Relaxed point defects in N2MgLi4 (P63mc)

Each is one defect in a periodic cell, named by the atoms that it adds and removes. Nearby atoms may have rearranged, and its site needn't be the most stable one. Unless it was free, the lattice is the bulk crystal's, which may come from another functional.

Li in place of one N atom (Li73Mg18N35, charge +4), relaxed in r2SCAN:
126
Lattice="10.5345 0 0 5.2673 9.1232 0 0 0 12.1052" pbc="T T T"
N 0.079 0.066 0.072
N 3.439 0.056 0.085
Mg 10.396 2.114 0.134
N 1.759 2.916 0.072
Mg 12.251 5.006 0.538
Mg 7.047 1.959 0.553
Mg 5.208 5.103 0.577
Mg 8.851 5.083 0.634
Mg 7.017 7.938 0.605
Mg 14.067 8.163 0.588
Mg 3.671 2.126 0.657
Mg 10.48 8.14 0.678
Li 1.745 1.019 1.115
Li 5.601 3.221 1.987
Li 8.49 3.18 1.975
Li 12.354 3.155 2.037
Li 7.02 5.747 1.996
Li 10.64 6.087 2.022
Li 13.896 6.144 1.959
Li 15.742 9.024 2.039
Li 12.333 9.082 2.025
Li 3.439 0.034 2.119
Li 3.611 4.102 2.701
Li 5.271 6.997 2.663
Li 5.233 1.12 2.773
Li 8.673 7.078 2.781
N 3.395 2.064 2.897
N 7.053 2.066 2.944
N 8.756 5.019 2.935
N 12.328 5.031 2.875
N 5.288 5.062 2.869
N 10.5 8.13 2.906
N 14.098 8.092 2.874
N 6.931 8.191 2.889
Li 12.314 7.098 3.092
Li 8.514 0.833 3.389
Li 6.925 4.119 3.393
Li 10.55 4.376 3.355
Li 1.964 0.893 3.675
Li 5.026 3.024 4.109
Li 8.578 3.164 4.15
Li 3.714 5.993 4.067
Li 6.891 6.286 4.11
Li 2.214 3.333 4.173
Li 10.317 6.507 4.19
Li 5.235 8.563 4.166
Li 9.146 8.93 4.212
Li 11.81 9.088 4.193
Li 12.245 5.292 5.125
Li 6.92 2.014 5.191
Li 8.734 5.165 5.213
Li 13.837 8.047 5.165
Li 5.292 5.041 5.318
Li 7.124 8.148 5.325
Li 3.519 1.923 5.355
Li 10.565 2.004 5.435
Li 10.533 8.103 5.745
N 0.016 0.028 6.004
N 1.737 2.984 6.008
N 8.806 3.02 6.006
N 14.035 6.086 6.031
N 5.242 3.053 6.059
N 6.996 6.079 6.058
N 10.516 6.122 6.098
N 8.79 9.108 6.133
N 12.244 9.101 6.097
Mg 8.747 0.985 6.67
Mg 7.045 4.022 6.726
Mg 3.445 4.069 6.685
Mg 10.556 4.088 6.663
Mg 5.234 7.132 6.683
Mg 1.75 0.993 6.791
Mg 5.28 1.096 6.84
Mg 8.694 7.049 6.847
Mg 12.343 7.041 6.836
Li 8.857 3.018 8.042
Li 10.477 0.005 8.101
Li 3.466 0.067 8.147
Li 12.273 3.027 8.099
Li 5.2 3.209 8.097
Li 3.638 6.025 8.102
Li 6.844 5.996 8.091
Li 10.502 5.999 8.113
Li 12.379 9.107 8.109
Li 10.51 8.116 8.762
N 8.782 1.011 8.914
Li 7.02 1.988 8.918
N 10.528 4.039 8.915
N 1.74 1.012 8.981
N 5.259 0.993 9.024
Li 10.521 2.023 9.035
N 7.005 4.035 8.955
N 3.469 4.077 8.968
Li 8.767 5.064 9.015
Li 12.26 5.068 8.987
N 5.26 7.098 8.97
N 8.789 7.097 9.032
N 12.261 7.108 8.994
Li 7.023 8.086 9.017
Li 3.522 2.046 9.115
Li 14.046 8.098 9.087
Li 5.239 5.062 9.257
Li 5.467 2.921 10.139
Li 8.618 3.043 10.085
Li 7.117 6.094 10.139
Li 13.823 6.108 10.132
Li 10.61 6.393 10.125
Li 12.025 8.964 10.124
Li 0.093 0.007 10.178
Li 12.242 3.093 10.176
Li 8.907 8.971 10.182
Li 10.373 4.308 10.945
Li 8.569 0.898 10.955
Li 1.938 0.989 11.049
Li 3.611 4.041 11.082
Li 5.213 7.014 11.085
Li 5.241 1.007 11.22
Li 8.799 7.016 11.225
Li 7.026 4.099 11.302
Li 12.287 7.121 11.375
N 8.696 3.107 12.046
N 5.328 3.072 12.086
N 7.032 6.016 12.096
N 10.535 6.114 12.079
N 14.015 6.1 12.068
N 12.263 9.097 12.078

Li in place of one N atom (Li73Mg18N35, charge -2, atomic moments summing to 1 μB), relaxed in r2SCAN:
126
Lattice="10.5345 0 0 5.2673 9.1232 0 0 0 12.1052" pbc="T T T"
Mg 10.526 2.038 0.521
Mg 10.523 8.101 0.487
Mg 3.519 2.068 0.628
Mg 5.246 5.059 0.566
Mg 8.788 5.096 0.62
Mg 12.313 5.065 0.612
Mg 7.045 8.116 0.646
Mg 7.045 2.017 0.675
Mg 14.051 8.118 0.653
Li 3.643 0.086 1.981
Li 5.301 3.039 2.012
Li 1.816 3.092 1.976
Li 8.718 3.174 2.005
Li 6.951 6.027 1.992
Li 10.643 6.142 1.974
Li 14.029 6.105 1.993
Li 5.335 9.049 1.999
Li 12.154 8.998 2.015
Li 8.767 7.111 2.628
Li 8.643 0.92 2.787
N 3.615 2.063 2.844
N 12.351 5.126 2.831
N 8.736 5.182 2.828
N 6.969 2.05 2.904
Li 3.53 4.075 2.922
N 5.257 5.071 2.884
N 7.07 8.029 2.854
N 14.007 8.042 2.866
N 10.498 8.091 2.891
Li 1.966 0.902 3.049
Li 5.271 7.084 3.001
Li 5.287 1.01 3.083
Li 7.017 4.092 3.063
Li 10.526 4.3 3.056
Li 12.281 7.092 3.097
Li 10.564 2.064 3.163
Li 5.214 3.039 4.089
Li 3.515 6.049 4.074
Li 7.224 6.247 4.062
Li 10.259 6.273 4.096
Li 8.792 8.806 4.107
Li 7.265 0.132 4.156
Li 1.873 3.068 4.247
Li 8.641 2.789 4.265
Li 15.665 9.084 4.266
Li 3.502 1.886 5.141
Li 5.36 5.131 5.066
Li 12.179 5.115 5.119
Li 8.772 4.919 5.165
Li 6.931 8.185 5.245
Li 10.648 8.184 5.211
Li 6.93 2.037 5.321
Li 14.047 8.045 5.292
Li 10.572 2.019 5.43
N 7.033 6.073 6.041
N 10.531 6.083 6.043
N 5.264 3.002 6.066
N 14.032 6.091 6.05
N 8.792 9.09 6.067
N 12.267 9.102 6.104
N 1.791 3.062 6.188
N 8.705 3.062 6.197
N 5.267 9.033 6.221
Mg 3.538 4.066 6.639
Mg 1.76 1.014 6.727
Mg 8.785 1.002 6.696
Mg 10.533 4.048 6.698
Mg 6.978 4.078 6.747
Mg 8.799 7.075 6.654
Mg 12.261 7.072 6.735
Mg 5.238 0.974 6.767
Mg 5.273 7.027 6.751
Li 7.142 0.03 8.113
Li 5.226 2.941 8.102
Li 8.669 3.112 8.13
Li 1.88 3.153 8.118
Li 10.496 5.954 8.103
Li 7.14 6.149 8.116
Li 13.943 6.088 8.101
Li 5.278 8.961 8.145
Li 8.635 9.088 8.109
Li 10.538 2.011 8.596
Li 5.266 5.044 8.688
Li 10.537 8.104 8.692
N 1.73 1.002 8.99
N 5.263 0.973 8.979
N 8.801 1.012 8.998
N 10.529 4.014 8.97
N 3.568 4.076 8.958
N 6.96 4.078 8.967
N 5.271 6.995 8.97
N 8.816 7.106 8.958
N 12.255 7.105 8.965
Li 3.495 2.013 9.18
Li 7.025 2.03 9.172
Li 8.764 5.044 9.239
Li 12.291 5.056 9.229
Li 14.07 8.079 9.211
Li 6.998 8.079 9.266
Li 10.53 0.371 10.145
Li 11.975 2.841 10.118
Li 9.073 2.853 10.139
Li 5.28 3.326 10.137
Li 3.815 5.917 10.138
Li 6.698 5.868 10.147
Li 10.546 6.384 10.13
Li 9.035 9.014 10.139
Li 12.049 8.992 10.142
Li 3.379 3.966 11.115
Li 8.62 7.006 11.13
Li 1.885 0.941 11.205
Li 8.647 0.925 11.189
Li 5.288 1.175 11.202
Li 7.14 3.954 11.197
Li 10.543 4.199 11.178
Li 12.445 7.017 11.173
Li 5.276 7.24 11.198
N 1.796 3.077 11.981
N 8.74 3.083 12.007
N 3.52 6.094 12.048
N 10.547 6.091 12.045
N 5.275 9.079 12.009
N 3.526 0.016 12.064
N 5.291 3.041 12.062
N 7.014 6.089 12.054
N 12.283 9.12 12.079

Li in place of one N atom (Li73Mg18N35, charge -4), relaxed in r2SCAN:
126
Lattice="10.5345 0 0 5.2673 9.1232 0 0 0 12.1052" pbc="T T T"
N 6.922 0.07 0
N 1.805 3.11 0.044
N 5.249 3.077 0.034
N 8.697 3.101 0.018
N 7.114 5.96 0.028
N 8.936 9.12 0.102
Mg 13.926 7.918 0.195
Mg 10.545 2.137 0.395
Mg 5.234 5.196 0.559
Mg 6.99 2.065 0.743
Mg 8.81 5.007 0.71
Mg 12.221 5.036 0.721
Mg 10.63 8.105 0.681
Mg 3.503 2.02 0.752
Mg 7.025 8.028 0.79
Li 7.353 0.008 1.993
Li 9.883 0.263 2.031
Li 5.232 3.23 2.036
Li 14.012 6.077 1.989
Li 8.844 2.872 2.058
Li 12.255 3.027 2.06
Li 7.073 5.965 2.069
Li 10.49 6.123 2.06
Li 8.835 8.969 2.092
Li 1.514 0.853 2.576
Li 5.252 7.321 2.597
Li 5.297 0.95 2.787
N 8.827 5.035 2.945
N 12.258 5.099 2.895
N 5.244 5.15 2.92
N 10.569 8.047 2.942
N 3.497 2.04 2.969
N 6.974 2.049 2.979
Li 10.572 4.056 3.021
Li 12.318 7.105 3.035
N 10.476 2.08 3.14
Li 3.458 4.107 3.092
Li 7.028 4.056 3.085
N 7.154 8.048 3.137
Li 8.797 7.05 3.191
N 13.979 8.186 3.225
Li 8.696 1.097 3.517
Li 3.277 0.231 4.097
Li 1.74 2.709 4.104
Li 5.235 2.75 4.081
Li 8.888 3.235 4.121
Li 10.652 6.04 4.115
Li 3.728 6.334 4.078
Li 6.748 6.28 4.097
Li 5.388 9.006 4.09
Li 12.175 9.036 4.099
Li 12.453 4.976 5.04
Li 5.204 4.918 5.054
Li 8.704 5.21 5.116
Li 10.377 8.147 5.078
Li 10.496 1.986 5.17
Li 7.032 2.064 5.197
Li 7.121 8.108 5.239
Li 14.036 8.2 5.211
Li 3.534 2.102 5.343
N 1.8 3.067 6.044
N 8.761 3.067 6.039
N 7.062 6.106 6.031
N 10.513 6.1 6.038
N 14.032 6.069 5.999
N 5.269 9.12 6.037
N 3.514 0.024 6.079
N 7.031 0.018 6.055
N 5.271 3.028 6.057
Mg 10.549 4.068 6.619
Mg 5.264 7.029 6.611
Mg 12.27 7.095 6.582
Mg 1.729 1.041 6.702
Mg 5.298 0.967 6.746
Mg 8.793 1.033 6.684
Mg 7 4.116 6.69
Mg 8.818 7.111 6.743
Mg 3.554 4.122 6.771
Li 8.614 2.999 8.046
Li 5.249 8.95 8.02
Li 3.373 0.056 8.124
Li 5.295 2.971 8.106
Li 1.869 3.104 8.111
Li 10.712 5.986 8.074
Li 7.004 6.284 8.079
Li 14.01 6.268 8.072
Li 12.491 9.072 8.099
Li 10.526 2.144 8.581
N 5.269 6.99 8.736
Li 10.552 8.087 8.691
N 1.745 1.134 8.806
N 8.796 1.107 8.783
Li 8.818 5.023 8.804
Li 5.34 5.076 8.849
N 7.047 4.037 8.916
N 3.603 4.057 8.943
N 10.568 4.102 8.889
N 8.802 7.084 8.928
N 12.265 7.093 8.899
N 5.261 0.947 8.968
Li 3.52 2.021 9.143
Li 7.013 1.97 9.151
Li 12.36 5.024 9.2
Li 6.94 8.216 9.33
Li 14.199 8.18 9.393
Li 10.503 0.649 9.926
Li 10.258 6.26 10.114
Li 11.985 2.708 10.236
Li 8.969 2.975 10.153
Li 5.232 3.275 10.204
Li 7.323 5.878 10.156
Li 3.732 5.972 10.151
Li 9.122 8.894 10.212
Li 12.024 8.915 10.188
Li 5.581 7.076 10.852
Li 12.224 6.777 11.039
Li 10.566 4.234 11.12
Li 2.073 0.828 11.25
Li 8.521 1.056 11.222
Li 3.363 3.994 11.295
Li 5.276 1.112 11.352
Li 7.077 4.007 11.352
Li 8.679 7.13 11.485
Li 5.296 9.028 11.875
N 13.876 5.88 12.04
N 10.513 6.076 12.09

Li in place of one N atom (Li73Mg18N35, charge +3, atomic moments summing to 0.4 μB), loosely relaxed in r2SCAN:
126
Lattice="10.5345 0 0 5.2673 9.1232 0 0 0 12.1052" pbc="T T T"
N 10.525 0.016 0.008
N 8.721 9.113 0.02
N 1.76 3.021 0.064
Mg 10.475 2.071 0.322
Mg 3.592 1.995 0.535
Mg 10.522 8.134 0.511
Mg 6.994 1.987 0.643
Mg 5.248 5.106 0.615
Mg 8.785 5.107 0.585
Mg 12.219 5.13 0.606
Mg 6.98 8.046 0.62
Mg 14.012 8.087 0.587
Li 1.872 1.05 2.041
Li 5.259 3.229 2.037
Li 8.44 3.177 1.983
Li 2.211 3.289 1.98
Li 7.131 5.996 2.045
Li 13.925 5.975 2.037
Li 12.317 8.952 2.013
Li 15.667 9.094 1.999
Li 10.435 6.306 2.056
Li 8.782 8.842 2.072
Li 5.247 1.061 2.493
Li 10.546 4.092 2.461
Li 5.231 7.07 2.551
N 6.964 2.063 2.913
N 8.805 5.014 2.9
N 12.253 5.002 2.906
N 5.252 5.15 2.916
N 14.06 8.114 2.892
N 6.911 8.191 2.857
N 10.534 8.181 2.903
N 3.453 2.002 2.971
Li 8.59 0.968 3.172
Li 6.918 4.126 3.225
Li 12.263 7.058 3.169
Li 3.608 4.129 3.341
Li 8.737 7.096 3.359
Li 4.108 0.241 4.129
Li 6.697 0.172 4.082
Li 2.082 0.666 4.121
Li 5.288 2.687 4.115
Li 12.252 3.193 4.106
Li 10.535 5.574 4.089
Li 3.787 6.298 4.111
Li 6.639 6.292 4.118
Li 5.24 8.672 4.119
Li 8.777 3.286 4.15
Li 10.593 7.85 5.104
Li 5.239 4.925 5.213
Li 8.635 5.207 5.224
Li 12.395 5.17 5.207
Li 13.858 8.207 5.163
Li 3.459 2.14 5.324
Li 7.096 2.068 5.278
Li 10.495 1.969 5.402
Li 7.077 8.073 5.445
N 0.015 0.01 6.031
N 3.448 0.033 5.983
N 7.002 0.001 6.025
N 12.272 3.034 6.049
N 7.007 6.111 6.049
N 10.527 6.073 6.021
N 14.021 6.081 6.043
N 5.243 3.033 6.05
N 8.766 3.028 6.055
Mg 5.244 0.972 6.67
Mg 10.513 4.073 6.668
Mg 5.201 7.078 6.7
Mg 8.827 7.115 6.747
Mg 12.272 7.11 6.736
Mg 1.74 1.049 6.805
Mg 8.763 0.991 6.759
Mg 3.496 4.078 6.775
Mg 7.002 4.075 6.761
Li 3.465 0.022 8.097
Li 7.007 0.041 8.068
Li 5.266 2.941 8.072
Li 8.771 3.049 8.078
Li 12.249 3.121 8.113
Li 10.569 6.008 8.078
Li 13.965 6.112 8.097
Li 7.032 6.192 8.068
Li 5.276 9.062 8.094
N 5.247 0.988 8.934
Li 5.26 5.074 8.851
N 8.785 7.123 8.948
Li 10.523 8.114 8.905
N 1.737 1.023 9
N 8.762 1.004 8.972
Li 10.512 2.033 8.994
N 3.498 4.073 8.99
N 7.003 4.06 8.975
N 10.515 4.062 8.963
Li 8.761 5.086 9.019
N 5.247 7.092 8.964
N 12.259 7.108 8.951
Li 3.507 2.039 9.061
Li 7.004 2.026 9.075
Li 12.274 5.08 9.146
Li 7.018 8.106 9.142
Li 14.03 8.098 9.056
Li 10.48 0.084 10.145
Li 8.748 3.065 10.135
Li 5.236 3.253 10.137
Li 6.926 5.933 10.132
Li 3.619 6.009 10.135
Li 10.463 6.264 10.108
Li 12.225 9.018 10.096
Li 1.741 2.957 10.182
Li 8.878 9.099 10.152
Li 8.64 0.978 11.144
Li 5.363 1.114 11.069
Li 10.501 4.207 11.064
Li 5.27 7.119 11.148
Li 12.325 7.051 11.141
Li 1.802 0.907 11.193
Li 8.677 7.082 11.182
Li 7.019 4.013 11.298
Li 3.459 4.078 11.276
N 7.005 0.004 12.052
N 5.273 3.049 12.098
N 8.734 3.069 12.102
N 7.001 6.073 12.087
N 10.505 6.103 12.056
N 14.014 6.075 12.085

Li in place of one N atom (Li73Mg18N35, charge +1, atomic moments summing to 0.4 μB), loosely relaxed in r2SCAN:
126
Lattice="10.5345 0 0 5.2673 9.1232 0 0 0 12.1052" pbc="T T T"
N 5.257 3.048 0.001
Mg 10.487 2.093 0.466
Mg 10.514 8.128 0.55
Mg 3.519 2.013 0.605
Mg 7.018 2.017 0.631
Mg 5.249 5.126 0.58
Mg 8.785 5.091 0.593
Mg 12.196 5.114 0.613
Mg 6.982 8.11 0.649
Mg 14.012 8.087 0.574
Li 10.385 0.003 1.954
Li 8.573 3.125 1.961
Li 1.992 3.23 1.954
Li 5.289 3.243 2.014
Li 13.932 5.988 2.014
Li 7.12 6.057 2.031
Li 10.43 6.229 2.05
Li 12.349 8.991 1.997
Li 8.734 8.994 2.086
Li 5.302 1.081 2.45
Li 1.648 1.117 2.466
Li 5.213 7.095 2.638
Li 10.526 3.994 2.687
N 6.919 8.162 2.85
N 6.989 2.085 2.901
N 12.252 5.025 2.891
N 5.242 5.136 2.913
N 8.795 5.057 2.901
N 14.035 8.108 2.872
N 10.55 8.196 2.884
Li 8.727 1.028 3.046
N 3.475 1.99 2.957
Li 6.978 4.142 3.143
Li 12.26 7.067 3.1
Li 3.545 4.086 3.204
Li 8.75 7.158 3.289
Li 6.852 0.168 4.047
Li 4.283 0.334 4.139
Li 5.301 2.758 4.084
Li 12.232 3.071 4.14
Li 10.539 5.633 4.089
Li 3.71 6.247 4.1
Li 6.693 6.333 4.113
Li 5.263 8.822 4.125
Li 8.772 3.145 4.15
Li 2.241 0.425 4.258
Li 5.245 4.93 5.137
Li 8.617 5.152 5.147
Li 10.632 7.856 5.076
Li 13.912 8.202 5.15
Li 12.385 5.106 5.209
Li 10.502 1.918 5.307
Li 7.075 2.058 5.281
Li 3.453 2.156 5.31
Li 6.996 8.044 5.609
N 3.447 0.022 5.972
N 5.242 3.02 6.046
N 10.536 6.07 6.014
N 14.011 6.07 6.046
N 12.263 9.108 6.024
N 8.732 3.038 6.084
N 1.768 3.063 6.101
N 7.003 6.094 6.058
N 5.279 9.076 6.111
Mg 10.498 4.051 6.631
Mg 5.245 0.96 6.687
Mg 8.774 0.995 6.737
Mg 6.991 4.074 6.745
Mg 5.171 7.031 6.721
Mg 8.848 7.081 6.717
Mg 12.276 7.097 6.722
Mg 1.714 1.083 6.81
Mg 3.52 4.085 6.766
Li 7.057 0.035 8.076
Li 5.275 2.92 8.078
Li 8.71 3.064 8.072
Li 12.286 3.224 8.103
Li 10.602 5.957 8.077
Li 13.918 6.099 8.127
Li 7.054 6.204 8.067
Li 5.262 8.991 8.104
Li 8.68 9.117 8.08
Li 10.516 2.044 8.835
Li 5.271 5.053 8.79
Li 10.517 8.105 8.831
N 5.239 0.98 8.938
N 10.518 4.052 8.947
N 8.78 7.123 8.928
N 12.244 7.113 8.948
N 1.724 1.018 8.991
N 8.773 1.013 8.956
N 3.519 4.082 8.972
N 6.988 4.056 8.96
N 5.246 7.046 8.963
Li 3.488 2.039 9.072
Li 7.003 2.023 9.125
Li 8.757 5.078 9.056
Li 14.031 8.095 9.148
Li 7.002 8.104 9.189
Li 12.281 5.09 9.26
Li 10.5 0.254 10.126
Li 12.175 2.901 10.143
Li 8.85 3.003 10.112
Li 5.209 3.268 10.148
Li 6.861 5.928 10.131
Li 10.432 6.309 10.116
Li 12.118 9.03 10.12
Li 8.916 9.091 10.138
Li 3.747 5.96 10.156
Li 10.509 4.18 11.1
Li 12.34 7.036 11.13
Li 5.299 7.225 11.141
Li 1.815 0.934 11.216
Li 8.658 0.97 11.171
Li 5.284 1.128 11.167
Li 7.054 4.001 11.231
Li 8.651 7.089 11.212
Li 3.405 4.042 11.27
N 8.709 3.086 12.025
N 10.495 6.117 12.047
N 15.772 9.116 12.035
N 3.48 0.007 12.099
N 6.994 0.012 12.061
N 12.308 3.075 12.058
N 7.005 6.106 12.077
N 13.997 6.079 12.073

Li in place of one N atom (Li73Mg18N35, charge -1, atomic moments summing to 0.5 μB), loosely relaxed in r2SCAN:
126
Lattice="10.5345 0 0 5.2673 9.1232 0 0 0 12.1052" pbc="T T T"
Mg 10.525 2.021 0.49
Mg 10.518 8.104 0.485
Mg 3.52 2.065 0.634
Mg 5.244 5.063 0.557
Mg 8.798 5.104 0.622
Mg 12.311 5.075 0.602
Mg 7.048 8.104 0.634
Mg 14.042 8.11 0.637
Mg 7.042 2.01 0.661
Li 3.633 0.086 1.983
Li 1.797 3.108 1.971
Li 5.32 3.053 2.011
Li 8.71 3.181 1.985
Li 6.949 6.005 1.993
Li 14.019 6.117 1.992
Li 10.659 6.158 1.975
Li 5.327 9.001 1.982
Li 12.146 8.994 2.008
Li 8.758 7.112 2.622
Li 8.65 0.889 2.752
N 12.356 5.125 2.827
N 8.742 5.168 2.845
N 7.011 2.039 2.903
N 3.582 2.067 2.858
Li 3.53 4.079 2.885
N 5.262 5.053 2.891
N 7.053 8.039 2.862
N 14.022 8.04 2.87
N 10.496 8.098 2.896
Li 5.275 7.056 3
Li 1.947 0.898 3.055
Li 5.285 1.02 3.085
Li 7.019 4.084 3.085
Li 10.541 4.337 3.086
Li 12.286 7.094 3.114
Li 10.537 2.056 3.203
Li 7.243 0.138 4.142
Li 5.172 3.072 4.1
Li 3.522 6.032 4.07
Li 7.228 6.242 4.067
Li 10.232 6.306 4.103
Li 8.8 8.819 4.106
Li 1.904 3.097 4.23
Li 15.677 9.038 4.238
Li 8.636 2.816 4.256
Li 5.364 5.13 5.09
Li 12.182 5.144 5.123
Li 3.496 1.888 5.16
Li 8.777 4.938 5.19
Li 10.648 8.194 5.213
Li 6.919 2.038 5.314
Li 14.025 8.039 5.291
Li 6.951 8.17 5.265
Li 10.591 2.009 5.441
N 7.036 6.076 6.043
N 10.529 6.079 6.041
N 14.026 6.093 6.045
N 5.267 3.007 6.066
N 8.785 9.096 6.066
N 12.277 9.111 6.092
N 1.795 3.041 6.177
N 8.717 3.051 6.178
N 5.266 9.048 6.196
Mg 3.536 4.067 6.641
Mg 8.785 1.004 6.719
Mg 10.546 4.042 6.703
Mg 6.982 4.076 6.749
Mg 5.268 7.031 6.747
Mg 8.803 7.081 6.665
Mg 12.256 7.077 6.74
Mg 1.765 1.008 6.757
Mg 5.239 0.977 6.767
Li 7.13 0.032 8.113
Li 5.227 2.945 8.103
Li 1.884 3.137 8.119
Li 8.682 3.112 8.125
Li 10.496 5.954 8.102
Li 7.136 6.149 8.112
Li 13.944 6.089 8.098
Li 5.273 8.966 8.139
Li 8.655 9.094 8.117
Li 10.539 2.013 8.628
Li 5.268 5.046 8.697
Li 10.538 8.098 8.707
N 1.732 1.004 8.993
N 5.264 0.97 8.975
N 8.802 1.013 8.992
N 10.53 4.015 8.97
N 3.562 4.075 8.955
N 6.97 4.076 8.965
N 5.27 7.005 8.965
N 8.817 7.105 8.956
N 12.254 7.104 8.96
Li 3.503 2.013 9.181
Li 7.025 2.031 9.165
Li 8.765 5.047 9.228
Li 12.291 5.055 9.215
Li 14.062 8.079 9.203
Li 7.005 8.08 9.251
Li 10.535 0.346 10.143
Li 9.046 2.867 10.141
Li 11.993 2.852 10.124
Li 5.289 3.322 10.142
Li 3.802 5.919 10.133
Li 6.712 5.874 10.145
Li 10.547 6.367 10.127
Li 9.035 9.011 10.144
Li 12.044 8.996 10.139
Li 3.38 3.965 11.116
Li 8.629 7.001 11.123
Li 1.893 0.937 11.195
Li 8.644 0.918 11.169
Li 5.283 1.176 11.202
Li 7.143 3.964 11.211
Li 10.541 4.192 11.177
Li 12.434 7.022 11.161
Li 5.272 7.235 11.184
N 1.789 3.072 12.004
N 8.748 3.08 12.027
N 3.517 6.093 12.045
N 10.547 6.093 12.047
N 5.272 9.074 12.019
N 3.522 0.017 12.07
N 5.288 3.039 12.071
N 7.022 6.081 12.059
N 12.282 9.118 12.077

Li in place of one N atom (Li73Mg18N35, charge -3, atomic moments summing to 0.4 μB), relaxed in r2SCAN:
126
Lattice="10.5345 0 0 5.2673 9.1232 0 0 0 12.1052" pbc="T T T"
N 6.947 0.079 0.032
N 1.822 3.105 0.03
N 5.258 3.07 0.031
N 8.7 3.08 0.035
N 7.116 5.992 0.002
N 8.898 9.093 0.068
Mg 13.923 7.898 0.229
Mg 10.566 2.17 0.423
Mg 5.246 5.176 0.56
Mg 3.516 2.017 0.744
Mg 8.813 5.007 0.7
Mg 12.23 5.034 0.711
Mg 10.628 8.106 0.673
Mg 6.983 2.069 0.76
Mg 7.041 8.016 0.86
Li 7.304 0.004 2.02
Li 9.891 0.282 2.027
Li 5.232 3.222 2.042
Li 14.018 6.041 1.993
Li 8.827 2.907 2.074
Li 1.755 3.039 2.062
Li 7.075 5.935 2.081
Li 10.497 6.12 2.052
Li 8.847 8.986 2.098
Li 1.523 0.864 2.576
Li 5.246 7.316 2.591
Li 5.295 0.954 2.812
N 8.827 5.027 2.934
N 5.251 5.142 2.913
N 12.27 5.091 2.889
N 10.573 8.051 2.93
N 3.5 2.028 2.955
N 6.973 2.043 2.98
Li 10.58 4.054 3.004
Li 12.323 7.098 3.022
N 10.472 2.076 3.114
Li 7.024 4.048 3.121
Li 3.469 4.097 3.111
N 7.158 8.044 3.126
Li 8.802 7.046 3.191
N 13.983 8.189 3.185
Li 8.689 1.1 3.52
Li 3.278 0.228 4.103
Li 1.735 2.707 4.106
Li 5.232 2.749 4.088
Li 8.907 3.241 4.128
Li 10.655 6.036 4.113
Li 3.727 6.334 4.074
Li 6.739 6.288 4.1
Li 5.394 9.003 4.082
Li 12.168 9.034 4.105
Li 12.454 4.973 5.04
Li 5.205 4.921 5.06
Li 8.701 5.218 5.123
Li 10.374 8.141 5.084
Li 10.496 1.978 5.167
Li 7.034 2.067 5.198
Li 7.122 8.107 5.239
Li 14.036 8.203 5.198
Li 3.531 2.095 5.356
N 10.533 -0.001 6.035
N 8.762 3.067 6.042
N 7.056 6.109 6.037
N 10.506 6.107 6.041
N 14.035 6.071 5.997
N 3.514 0.023 6.086
N 7.028 0.014 6.055
N 5.27 3.031 6.058
N 1.795 3.058 6.051
Mg 10.546 4.074 6.615
Mg 5.261 7.036 6.611
Mg 12.271 7.095 6.578
Mg 1.727 1.03 6.707
Mg 5.299 0.97 6.747
Mg 8.782 1.034 6.682
Mg 7 4.116 6.692
Mg 3.551 4.123 6.77
Mg 8.809 7.114 6.753
Li 5.23 8.946 8.018
Li 3.375 0.064 8.13
Li 5.288 2.968 8.106
Li 8.61 3.007 8.053
Li 1.877 3.098 8.107
Li 10.713 5.983 8.07
Li 6.999 6.279 8.083
Li 14.006 6.279 8.069
Li 12.493 9.071 8.103
Li 10.525 2.15 8.53
Li 10.552 8.093 8.69
N 1.732 1.119 8.833
N 8.794 1.111 8.787
Li 8.818 5.028 8.816
Li 5.332 5.076 8.835
N 5.266 7.003 8.76
N 7.039 4.046 8.927
N 3.598 4.061 8.941
N 10.563 4.098 8.897
N 12.26 7.091 8.915
N 5.257 0.953 8.984
N 8.783 7.101 8.956
Li 3.516 2.026 9.159
Li 7.014 1.974 9.151
Li 12.353 5.022 9.181
Li 6.938 8.209 9.318
Li 14.192 8.177 9.408
Li 10.471 0.686 9.899
Li 3.705 5.944 10.128
Li 7.307 5.859 10.144
Li 10.279 6.275 10.102
Li 11.962 2.736 10.214
Li 9 2.969 10.152
Li 5.241 3.275 10.194
Li 9.134 8.909 10.201
Li 12.038 8.908 10.201
Li 5.521 7.042 10.869
Li 12.234 6.761 11.035
Li 10.577 4.255 11.111
Li 8.526 1.062 11.223
Li 2.052 0.892 11.252
Li 5.293 1.125 11.327
Li 3.37 3.99 11.282
Li 7.09 3.985 11.327
Li 8.697 7.115 11.459
Li 5.325 9.024 11.86
N 13.897 5.874 12.031
N 10.517 6.078 12.081
